Tetragonal ScNi2Au from first principles

The starting structure is a guess, made by putting other elements into a known structure and scaling its cell.

How was it computed?
The geometry is from r2SCAN (our DFT code, 500 eV cutoff) under symmetry constraints. Values from PBEsol (our DFT code) follow a separate relaxation.

Computing times, on virtual CPUs of a shared AMD EPYC server
Method | k-points | One run
r2SCAN (our DFT code) | 9×9×10 | 22 s on 1 CPU
PBEsol (our DFT code) | 9×9×10 | 22 s on 1 CPU
TPSS (VASP) | 9×9×10 | not given
HSE06 (our DFT code) | 7×7×8 | 38 s on 2 CPUs
HISS (our DFT code) | 7×7×8 | 41 s on 2 CPUs
PBEsol+DMFT (w2dynamics) | 18×16×16 | not given
One run is the wall time to compute the 4-atom cell from scratch, at fixed geometry with those k-points, plus any analysis of its bands, orbitals and charges, which differs between methods. DMFT's k-points and times are for primitive cells, which can have fewer atoms, and one run covers its bands and all the iterations of its loop.

The properties listed below are for a state with no moment on Ni. The plasma energy is the unscreened one, from the bands' slopes on the Fermi surface, which was sampled on a fine grid of its own, and not on the k-mesh. It is not the plasmon's energy, which is shifted by transitions between bands. Among metals that have been measured, Drude fits to optical data mostly come within 10% of such values for simple and noble metals. They are up to about 40% lower for transition metals and their compounds, and lower still for strongly correlated ones. The mean over directions is a root mean square. Spin-orbit coupling can matter with Au: in tests on metals with 5d elements, it lowered the plasma energy by 5% typically and 17% at most. The product ρλ of resistivity and mean free path follows from the Fermi surface alone, which was sampled on a fine grid of its own, and not on the k-mesh. It assumes one mean free path λ for all electrons, and gives neither ρ nor λ by itself. The smaller it is, the less resistivity a thin film's or wire's surfaces add. As a guide to real films it is rough: among metals that have been measured, fits to resistivity against thickness match it for some, and are larger for most, at times tenfold. The mean over directions is a harmonic one, and can be far from the value in any one direction: here the values in the basal plane and along c differ by a factor of up to 1.6. Spin-orbit coupling can matter with Au: in tests on W and Pt, it raised ρλ by 10 to 25%.

Where are the atoms?
The crystal is tetragonal, P4/mmm (No. 123), with a = 3.921 Å, c = 3.664 Å. Its sites are Sc 1a (0, 0, 0); Ni 2e (0, 1/2, 1/2); Au 1c (1/2, 1/2, 0).

What does the calculation predict?
Formation energy (eV/atom): r2SCAN gives −0.489, PBEsol gives −0.525
Volume per atom (Å³): r2SCAN gives 14.08, PBEsol gives 13.82
Drude plasma energy (mean over directions), in eV: r2SCAN gives 2.75, PBEsol gives 2.68
Resistivity times mean free path, ρλ (mean over directions), in 10⁻¹⁶ Ω m²: r2SCAN gives 40.8, PBEsol gives 40.5

It has no band gap in r2SCAN. It has none in HSE06 or HISS either. Dynamical mean-field theory (PBEsol+DMFT in w2dynamics; U = 8.5 eV and J = 0.93 eV on Ni d) describes the paramagnet at 600 K. Such results depend on U and J. The paramagnet is a Fermi liquid. It has a mass enhancement of 1.2 and no large unscreened d moment.

What is known of its stability?
At 0 K, PBEsol finds no imaginary vibration in a supercell of 144 atoms.